Relaxed structures from a DFT study of Al(CH3CH(CH2)CH3)F adsorbed on Al/Ni-terminated NiAl(110)

They can include metastable forms and reference structures, such as a clean host or a free molecule. Learned potentials proposed many of the starting structures, and made any amorphous part.

A slab (Al33C4FH9Ni32), relaxed in rev-vdW-DF2 with the first 32 atoms held:
79
Lattice="9.9787 0 0 -3.3262 9.408 0 0 0 25" pbc="T T F"
Ni 0 0 6
Al 2.495 0 6
Ni 4.989 0 6
Al 7.484 0 6
Al -0.832 2.352 6
Ni 1.663 2.352 6
Al 4.158 2.352 6
Ni 6.652 2.352 6
Ni -1.663 4.704 6
Al 0.832 4.704 6
Ni 3.326 4.704 6
Al 5.821 4.704 6
Al -2.495 7.056 6
Ni 0 7.056 6
Al 2.495 7.056 6
Ni 4.989 7.056 6
Al 0.832 1.176 8.037
Ni 3.326 1.176 8.037
Al 5.821 1.176 8.037
Ni 8.316 1.176 8.037
Ni 0 3.528 8.037
Al 2.495 3.528 8.037
Ni 4.989 3.528 8.037
Al 7.484 3.528 8.037
Al -0.832 5.88 8.037
Ni 1.663 5.88 8.037
Al 4.158 5.88 8.037
Ni 6.653 5.88 8.037
Ni -1.663 8.232 8.037
Al 0.832 8.232 8.037
Ni 3.326 8.232 8.037
Al 5.821 8.232 8.037
Ni 4.998 0.005 10.034
Ni 6.657 2.349 10.029
Al 4.155 2.359 10.038
Al 9.144 2.354 10.038
Ni -1.661 4.7 10.029
Ni 3.316 4.703 10.034
Ni -0.001 7.048 10.03
Ni 4.987 7.066 10.034
Al 7.477 7.058 10.037
Ni 0.006 0.029 10.074
Al 7.486 0.001 10.067
Ni 1.638 2.337 10.074
Al 0.831 4.701 10.068
Al 5.805 4.714 10.051
Al 2.492 7.059 10.068
Al -0.821 9.402 10.06
Ni 3.374 1.193 11.955
Ni 8.327 1.242 12.008
Ni -0.062 3.493 12.011
Ni 4.957 3.53 11.971
Ni 1.655 5.884 11.992
Ni 6.639 5.909 11.967
Ni -1.663 8.183 11.953
Ni 3.32 8.238 11.993
Al 7.419 3.573 12.102
Al 5.84 1.186 12.172
Al 2.47 3.535 12.155
Al -0.833 5.862 12.159
Al 4.147 5.888 12.162
Al 0.827 8.234 12.165
Al 5.807 8.252 12.157
Al 0.935 1.104 12.294
Al -0.801 2.325 14.048
F 0.694 1.278 14.188
H -1.191 5.335 15.021
H 0.962 4.068 15.575
H 7.387 2.688 15.828
C 8.49 2.652 15.868
C -1.517 5.182 16.065
H 7.36 5.176 16.067
H 8.748 1.727 16.419
C -0.942 3.88 16.622
C 0.589 3.915 16.605
H -1.176 6.053 16.645
H 1.021 2.976 16.983
H 0.978 4.743 17.216
H -1.264 3.799 17.678

A slab (Al33C4FH9Ni32), relaxed in rev-vdW-DF2 with the first 32 atoms held:
79
Lattice="9.9787 0 0 -3.3262 9.408 0 0 0 25" pbc="T T F"
Ni 0 0 6
Al 2.495 0 6
Ni 4.989 0 6
Al 7.484 0 6
Al -0.832 2.352 6
Ni 1.663 2.352 6
Al 4.158 2.352 6
Ni 6.652 2.352 6
Ni -1.663 4.704 6
Al 0.832 4.704 6
Ni 3.326 4.704 6
Al 5.821 4.704 6
Al -2.495 7.056 6
Ni 0 7.056 6
Al 2.495 7.056 6
Ni 4.989 7.056 6
Al 0.832 1.176 8.037
Ni 3.326 1.176 8.037
Al 5.821 1.176 8.037
Ni 8.316 1.176 8.037
Ni 0 3.528 8.037
Al 2.495 3.528 8.037
Ni 4.989 3.528 8.037
Al 7.484 3.528 8.037
Al -0.832 5.88 8.037
Ni 1.663 5.88 8.037
Al 4.158 5.88 8.037
Ni 6.653 5.88 8.037
Ni -1.663 8.232 8.037
Al 0.832 8.232 8.037
Ni 3.326 8.232 8.037
Al 5.821 8.232 8.037
Ni 4.987 0.012 10.034
Al 7.477 0.003 10.038
Ni 1.67 2.355 10.031
Al 0.827 4.71 10.037
Ni 3.33 4.702 10.028
Al 5.818 4.706 10.036
Ni -0.012 7.054 10.033
Ni 4.993 7.054 10.028
Ni 6.65 9.399 10.034
Al 2.491 0.001 10.067
Al -0.822 2.345 10.061
Al 4.16 2.353 10.067
Ni 6.659 2.381 10.073
Ni 8.291 4.688 10.073
Al 2.479 7.067 10.052
Al 7.483 7.053 10.068
Ni 8.317 1.128 11.957
Ni 3.321 1.181 11.99
Ni 0.046 3.543 11.956
Ni 5.004 3.596 12.009
Ni 6.592 5.842 12.008
Ni 1.63 5.879 11.968
Ni -1.67 8.235 11.993
Ni 3.316 8.264 11.97
Al 4.095 5.926 12.094
Al 0.829 1.178 12.165
Al 5.807 1.198 12.158
Al 2.512 3.535 12.16
Al -0.855 5.886 12.157
Al 0.822 8.239 12.161
Al 5.819 8.211 12.171
Al 7.589 3.455 12.301
Al 5.847 4.663 14.042
F 7.338 3.639 14.218
H 3.266 5.898 14.812
H 3.223 3.388 15.122
H 1.801 4.191 15.833
C 5.123 5.282 15.763
C 3.591 5.448 15.777
C 2.895 4.093 15.906
H 5.613 6.255 15.954
H 5.443 4.612 16.582
H 3.583 7.402 16.753
H 3.134 3.63 16.879
C 3.13 6.407 16.879
H 2.035 6.527 16.869
H 3.422 6.024 17.87

A slab (Al33C4FH9Ni32), relaxed in rev-vdW-DF2 with the first 32 atoms held:
79
Lattice="9.9787 0 0 -3.3262 9.408 0 0 0 25" pbc="T T F"
Ni 0 0 6
Al 2.495 0 6
Ni 4.989 0 6
Al 7.484 0 6
Al -0.832 2.352 6
Ni 1.663 2.352 6
Al 4.158 2.352 6
Ni 6.652 2.352 6
Ni -1.663 4.704 6
Al 0.832 4.704 6
Ni 3.326 4.704 6
Al 5.821 4.704 6
Al -2.495 7.056 6
Ni 0 7.056 6
Al 2.495 7.056 6
Ni 4.989 7.056 6
Al 0.832 1.176 8.037
Ni 3.326 1.176 8.037
Al 5.821 1.176 8.037
Ni 8.316 1.176 8.037
Ni 0 3.528 8.037
Al 2.495 3.528 8.037
Ni 4.989 3.528 8.037
Al 7.484 3.528 8.037
Al -0.832 5.88 8.037
Ni 1.663 5.88 8.037
Al 4.158 5.88 8.037
Ni 6.653 5.88 8.037
Ni -1.663 8.232 8.037
Al 0.832 8.232 8.037
Ni 3.326 8.232 8.037
Al 5.821 8.232 8.037
Ni 5.002 0.001 10.033
Ni 9.976 0.001 10.029
Al -0.828 2.349 10.04
Al 4.163 2.345 10.036
Ni 1.661 2.355 10.029
Ni 3.32 4.7 10.03
Ni 0.004 7.044 10.033
Al -2.487 7.053 10.036
Ni 4.991 7.064 10.031
Al -0.815 9.397 10.05
Al 7.486 0.003 10.07
Ni 6.679 2.366 10.077
Al 0.83 4.702 10.068
Al 5.812 4.71 10.061
Ni 8.311 4.674 10.076
Al 2.498 7.054 10.068
Ni 3.357 1.175 11.966
Ni 8.379 1.208 12.016
Ni -0.008 3.46 12.013
Ni 4.942 3.509 11.953
Ni 1.67 5.875 11.993
Ni 6.655 5.931 11.953
Ni -1.652 8.203 11.967
Ni 3.333 8.227 11.994
Al 0.893 1.133 12.091
Al 5.845 1.167 12.158
Al 2.479 3.524 12.165
Al -0.815 5.861 12.157
Al 4.164 5.876 12.164
Al 0.841 8.225 12.161
Al 5.82 8.249 12.166
Al 7.384 3.599 12.291
Al 9.125 2.378 14.061
F 7.623 3.43 14.175
H 2.212 1.826 14.875
H -2.577 9.117 14.885
C 2.116 1.866 15.975
C -0.414 2.081 15.961
C -2.642 9.2 15.985
H 2.201 2.921 16.28
H 6.383 8.748 16.299
C 0.79 1.252 16.43
H 2.975 1.319 16.392
H 8.629 1.661 16.381
H -0.349 3.108 16.373
H -1.822 8.594 16.401
H 0.788 1.259 17.537

A slab (Al33C4FH9Ni32), relaxed in rev-vdW-DF2 with the first 32 atoms held:
79
Lattice="9.9787 0 0 -3.3262 9.408 0 0 0 25" pbc="T T F"
Ni 0 0 6
Al 2.495 0 6
Ni 4.989 0 6
Al 7.484 0 6
Al -0.832 2.352 6
Ni 1.663 2.352 6
Al 4.158 2.352 6
Ni 6.652 2.352 6
Ni -1.663 4.704 6
Al 0.832 4.704 6
Ni 3.326 4.704 6
Al 5.821 4.704 6
Al -2.495 7.056 6
Ni 0 7.056 6
Al 2.495 7.056 6
Ni 4.989 7.056 6
Al 0.832 1.176 8.037
Ni 3.326 1.176 8.037
Al 5.821 1.176 8.037
Ni 8.316 1.176 8.037
Ni 0 3.528 8.037
Al 2.495 3.528 8.037
Ni 4.989 3.528 8.037
Al 7.484 3.528 8.037
Al -0.832 5.88 8.037
Ni 1.663 5.88 8.037
Al 4.158 5.88 8.037
Ni 6.653 5.88 8.037
Ni -1.663 8.232 8.037
Al 0.832 8.232 8.037
Ni 3.326 8.232 8.037
Al 5.821 8.232 8.037
Ni 6.65 2.343 10.034
Ni 1.661 2.363 10.034
Al 4.151 2.354 10.038
Ni -1.656 4.707 10.031
Ni 0.004 7.054 10.028
Al 2.493 7.058 10.036
Al 7.48 7.062 10.037
Ni 1.667 9.407 10.027
Ni 6.64 9.406 10.033
Al 2.479 0.011 10.052
Al 9.144 2.353 10.067
Al 0.834 4.705 10.066
Ni 3.333 4.733 10.073
Al 5.83 4.697 10.061
Ni 4.966 7.04 10.073
Al 4.157 9.405 10.069
Ni 3.316 1.208 11.97
Ni 8.309 1.179 11.993
Ni -0.005 3.532 11.99
Ni 4.991 3.48 11.957
Ni 1.677 5.946 12.007
Ni 6.698 5.895 11.956
Ni -1.695 8.231 11.968
Ni 3.265 8.194 12.009
Al 0.769 8.277 12.093
Al 0.822 1.183 12.161
Al 5.819 1.154 12.171
Al 2.481 3.55 12.158
Al 7.481 3.53 12.165
Al -0.814 5.886 12.158
Al 5.797 8.238 12.158
Al 4.262 5.807 12.302
Al 2.514 7.009 14.042
F 4.01 5.991 14.218
H -0.12 8.133 14.821
H -0.042 5.623 15.114
H -1.495 6.35 15.843
C 1.768 7.605 15.762
C 0.23 7.694 15.782
C -0.397 6.305 15.906
H 2.21 8.602 15.946
H 2.124 6.955 16.582
H 3.455 0.23 16.77
H -0.129 5.848 16.873
C -0.273 8.621 16.892
H -1.373 8.687 16.887
H 0.042 8.248 17.879

A slab (Al33C4FH9Ni32), relaxed in rev-vdW-DF2 with the first 32 atoms held:
79
Lattice="9.9787 0 0 -3.3262 9.408 0 0 0 25" pbc="T T F"
Ni 0 0 6
Al 2.495 0 6
Ni 4.989 0 6
Al 7.484 0 6
Al -0.832 2.352 6
Ni 1.663 2.352 6
Al 4.158 2.352 6
Ni 6.652 2.352 6
Ni -1.663 4.704 6
Al 0.832 4.704 6
Ni 3.326 4.704 6
Al 5.821 4.704 6
Al -2.495 7.056 6
Ni 0 7.056 6
Al 2.495 7.056 6
Ni 4.989 7.056 6
Al 0.832 1.176 8.037
Ni 3.326 1.176 8.037
Al 5.821 1.176 8.037
Ni 8.316 1.176 8.037
Ni 0 3.528 8.037
Al 2.495 3.528 8.037
Ni 4.989 3.528 8.037
Al 7.484 3.528 8.037
Al -0.832 5.88 8.037
Ni 1.663 5.88 8.037
Al 4.158 5.88 8.037
Ni 6.653 5.88 8.037
Ni -1.663 8.232 8.037
Al 0.832 8.232 8.037
Ni 3.326 8.232 8.037
Al 5.821 8.232 8.037
Ni 5.001 0.001 10.033
Ni 9.975 0.002 10.028
Al 4.162 2.346 10.036
Al -0.829 2.35 10.037
Ni 1.659 2.354 10.028
Ni 3.319 4.7 10.032
Ni 0.002 7.044 10.034
Al -2.488 7.054 10.038
Ni 4.992 7.065 10.034
Al 7.485 0.003 10.068
Ni 6.677 2.368 10.072
Al 0.829 4.702 10.068
Al 5.811 4.712 10.061
Ni 8.309 4.675 10.074
Al 2.498 7.054 10.067
Al -0.817 9.396 10.052
Ni 3.359 1.177 11.966
Ni 8.374 1.213 12.007
Ni -0.015 3.459 12.013
Ni 4.942 3.513 11.955
Ni 1.668 5.875 11.991
Ni 6.651 5.929 11.957
Ni -1.653 8.2 11.969
Ni 3.333 8.229 11.993
Al 0.894 1.13 12.095
Al 5.845 1.17 12.157
Al 2.476 3.521 12.162
Al -0.817 5.858 12.159
Al 4.161 5.878 12.165
Al 0.841 8.225 12.16
Al 5.822 8.254 12.171
Al 7.378 3.602 12.299
Al 9.111 2.39 14.043
F 7.623 3.421 14.215
H 1.596 0.959 14.801
H 1.874 3.453 15.139
C 1.32 1.428 15.772
C -0.188 1.741 15.77
H 3.222 2.509 15.819
C 2.143 2.71 15.909
H 9.209 0.822 15.98
H -0.435 2.451 16.581
H -2.178 8.88 16.727
H 2.773 0.193 16.84
C 1.695 0.418 16.86
H 1.962 3.178 16.891
H 1.447 0.815 17.858
